Relaxed structures from a DFT study of these cases:
- solid Ga(C6H14PSe2)3 (C6H14PSe2 has SMILES CC(C)P(=[Se])([Se-])C(C)C); molecular crystal, 4 formula units per primitive cell
- gaseous Ga(C6H14PSe2)3 (C6H14PSe2 has SMILES CC(C)P(=[Se])([Se-])C(C)C); 4 formula units per primitive cell

They can include metastable forms, forms that only their symmetry keeps from distorting, and reference structures, such as a clean host or a free molecule. Many lattices were held, and may come from another functional.

The crystal (Ga(C6H14PSe2)3), relaxed in rev-vdW-DF2 with the lattice free:
{"group": "P2_1/c", "cell": {"a": 8.634, "b": 20.671, "c": 16.976, "beta": 99.21}, "sites": [["C", "4e", 0.0028, 0.1496, 0.4344], ["C", "4e", 0.0061, 0.6105, 0.5074], ["C", "4e", 0.0332, 0.6754, 0.4681], ["C", "4e", 0.0405, 0.5779, 0.0762], ["C", "4e", 0.1325, 0.0667, 0.2822], ["C", "4e", 0.1384, 0.5955, 0.576], ["C", "4e", 0.1426, 0.1364, 0.253], ["C", "4e", 0.1946, 0.5638, 0.0458], ["C", "4e", 0.2037, 0.7165, 0.7758], ["C", "4e", 0.2749, 0.0482, 0.3439], ["C", "4e", 0.3377, 0.067, 0.1032], ["C", "4e", 0.3407, 0.1221, 0.043], ["C", "4e", 0.3748, 0.7351, 0.774], ["C", "4e", 0.4038, 0.7476, 0.1899], ["C", "4e", 0.4481, 0.6994, 0.9702], ["C", "4e", 0.4485, 0.6437, 0.9107], ["C", "4e", 0.4501, 0.0872, 0.5532], ["C", "4e", 0.4995, 0.6264, 0.4843], ["Ga", "4e", 0.2464, 0.0862, 0.7834], ["H", "4e", 0.0013, 0.1633, 0.4972], ["H", "4e", 0.0018, 0.0712, 0.0374], ["H", "4e", 0.0407, 0.1489, 0.208], ["H", "4e", 0.0455, 0.7146, 0.5127], ["H", "4e", 0.0543, 0.0481, 0.4575], ["H", "4e", 0.0619, 0.1884, 0.0805], ["H", "4e", 0.0821, 0.6803, 0.1042], ["H", "4e", 0.1183, 0.5501, 0.6067], ["H", "4e", 0.1209, 0.1606, 0.4216], ["H", "4e", 0.1245, 0.0334, 0.2307], ["H", "4e", 0.1264, 0.7459, 0.2446], ["H", "4e", 0.143, 0.6726, 0.4427], ["H", "4e", 0.1491, 0.1717, 0.302], ["H", "4e", 0.1505, 0.6347, 0.6204], ["H", "4e", 0.1726, 0.6702, 0.7452], ["H", "4e", 0.1766, 0.7126, 0.8369], ["H", "4e", 0.1828, 0.5782, 0.9825], ["H", "4e", 0.2229, 0.0616, 0.1227], ["H", "4e", 0.2258, 0.5122, 0.0508], ["H", "4e", 0.2499, 0.5914, 0.5529], ["H", "4e", 0.25, 0.1426, 0.2264], ["H", "4e", 0.2661, 0.5015, 0.8663], ["H", "4e", 0.2893, 0.0818, 0.3948], ["H", "4e", 0.2913, 0.5914, 0.0805], ["H", "4e", 0.3122, 0.1688, 0.0695], ["H", "4e", 0.3272, 0.6265, 0.8903], ["H", "4e", 0.3276, 0.1031, 0.5354], ["H", "4e", 0.3326, 0.7048, 0.1692], ["H", "4e", 0.3684, 0.0207, 0.0773], ["H", "4e", 0.3703, 0.7393, 0.9461], ["H", "4e", 0.3704, 0.7119, 0.6483], ["H", "4e", 0.3822, 0.0507, 0.3163], ["H", "4e", 0.4073, 0.7226, 0.3135], ["H", "4e", 0.4074, 0.6816, 0.0246], ["H", "4e", 0.4079, 0.6355, 0.4323], ["H", "4e", 0.4261, 0.076, 0.1566], ["H", "4e", 0.4324, 0.2189, 0.5124], ["H", "4e", 0.4509, 0.0472, 0.5961], ["H", "4e", 0.4716, 0.5799, 0.5108], ["H", "4e", 0.472, 0.2359, 0.3111], ["H", "4e", 0.4947, 0.069, 0.5], ["H", "4e", 0.4955, 0.6649, 0.5288], ["P", "4e", 0.0549, 0.549, 0.1811], ["P", "4e", 0.1845, 0.1089, 0.9564], ["P", "4e", 0.4851, 0.1719, 0.6821], ["Se", "4e", 0.0615, 0.0605, 0.6648], ["Se", "4e", 0.1896, 0.1824, 0.8603], ["Se", "4e", 0.2193, 0.0136, 0.8959], ["Se", "4e", 0.2489, 0.2096, 0.6606], ["Se", "4e", 0.256, 0.5889, 0.2572], ["Se", "4e", 0.4803, 0.5857, 0.7352]]}

A free molecule (18 C, 1 Ga, 42 H, 3 P and 6 Se atoms), relaxed in rev-vdW-DF2:
70
pbc="F F F"
H 1.428 2.174 3.695
H 0.062 1.369 4.511
H 0.888 2.745 5.299
H 0.683 5.069 4.353
H -0.437 5.438 3.023
H 1.089 4.572 2.695
H -3.533 2.562 0.281
H -2.099 3.101 -0.63
H -3.458 4.23 -0.36
H -2.879 4.806 3.311
H -3.939 3.507 2.701
H -3.959 5.116 1.932
H -2.059 2.226 -3.968
H -3.152 1.683 -2.67
H -3.758 1.819 -4.346
H -1.249 0.469 -5.778
H -2.99 0.296 -6.123
H -2.006 -1.146 -5.782
H 0.561 -3.554 -4.371
H 1.135 -1.861 -4.343
H -0.239 -2.325 -5.376
H -2.548 -2.878 -4.23
H -2.651 -2.868 -2.444
H -1.728 -4.136 -3.283
H 0.994 -5.389 0.079
H 0.894 -3.832 -0.789
H 0.052 -4.036 0.768
H 1.506 -4.227 2.977
H 2.313 -5.606 2.193
H 3.286 -4.262 2.832
H 5.024 -1.636 0.204
H 5.028 -3.146 1.158
H 5.93 -1.726 1.732
H 4.76 0.242 2.781
H 2.978 0.366 2.743
H 3.911 0.512 1.234
H -1.294 3.467 4.329
H -1.553 4.746 1.176
H -3.32 -0.579 -3.74
H -0.173 -2.475 -2.297
H 3.105 -4.052 0.336
H 3.726 -2.02 2.985
Se -2.239 0.795 2.555
Se 0.649 0.832 -3.208
Se 0.566 2.4 0.676
Se -2.002 -0.372 -0.864
Se 2.033 -0.951 -0.863
Se 0.437 -1.292 2.298
C 0.546 2.339 4.334
C 0.26 4.682 3.412
C -2.866 3.418 0.092
C -3.31 4.36 2.402
C -2.888 1.543 -3.728
C -2.158 -0.091 -5.512
C 0.242 -2.499 -4.403
C -1.988 -3.066 -3.3
C 0.962 -4.295 0.206
C 2.344 -4.512 2.321
C 5.007 -2.048 1.226
C 3.858 -0.01 2.202
C -0.413 3.332 3.673
C -2.242 3.911 1.399
C -2.491 0.094 -4.028
C -0.707 -2.229 -3.233
C 2.215 -3.832 0.954
C 3.791 -1.525 1.998
P -1.149 2.598 2.132
P -1.07 -0.42 -2.942
P 2.213 -1.985 1.135
Ga 0.074 0.063 0.27

A free molecule (18 C, 1 Ga, 42 H, 3 P and 6 Se atoms), relaxed in rev-vdW-DF2:
70
pbc="F F F"
H 2.474 -3.514 -0.162
H 1.816 -3.341 1.485
H 3.147 -4.491 1.171
H 5.427 -3.637 0.465
H 5.843 -1.913 0.585
H 4.796 -2.491 -0.742
H 3.124 2.152 1.873
H 3.465 2.064 0.126
H 4.733 2.62 1.257
H 5.726 1.025 2.947
H 5.42 -0.724 2.86
H 4.158 0.375 3.483
H -4.276 1.035 0.994
H -3.532 1.683 -0.491
H -5.083 2.352 0.09
H -4.291 2.548 3.159
H -5.174 3.74 2.168
H -3.702 4.228 3.038
H -0.451 5.867 2.529
H -1.964 5.423 1.71
H -0.391 5.016 0.968
H 1.175 3.313 2.181
H 0.575 2.429 3.61
H 0.949 4.174 3.729
H -4.597 0.073 -3.348
H -2.953 0.73 -3.095
H -3.81 -0.081 -1.754
H -4.994 -2.417 -3.215
H -3.646 -3.575 -3.221
H -4.039 -2.664 -1.736
H -0.576 -4.544 -4.938
H -0.276 -2.801 -5.173
H -1.945 -3.414 -5.03
H 0.859 -4.716 -2.896
H 0.668 -3.558 -1.547
H 1.336 -3.005 -3.105
H 4.052 -2.452 2.26
H 5.186 0.273 0.568
H -3.164 3.881 0.608
H -1.516 3.809 3.585
H -2.925 -1.456 -4.358
H -1.53 -4.027 -2.628
Se 1.261 -0.383 2.242
Se -1.812 0.56 2.86
Se 2.27 -0.497 -1.158
Se -0.558 2.249 -0.252
Se -0.037 -0.127 -3.43
Se -1.524 -1.72 -0.372
C 2.737 -3.503 0.906
C 5.037 -2.616 0.327
C 3.897 1.914 1.126
C 4.957 0.265 2.732
C -4.106 1.951 0.406
C -4.171 3.405 2.478
C -0.939 5.087 1.922
C 0.537 3.389 3.076
C -3.634 -0.095 -2.84
C -3.976 -2.6 -2.835
C -0.917 -3.534 -4.659
C 0.599 -3.677 -2.638
C 3.784 -2.424 1.187
C 4.402 0.483 1.32
C -3.367 2.996 1.24
C -0.891 3.754 2.674
C -3.061 -1.448 -3.261
C -0.81 -3.362 -3.14
P 3.055 -0.735 0.936
P -1.681 2.368 1.715
P -1.322 -1.647 -2.629
Ga 0.174 -0.042 0.056
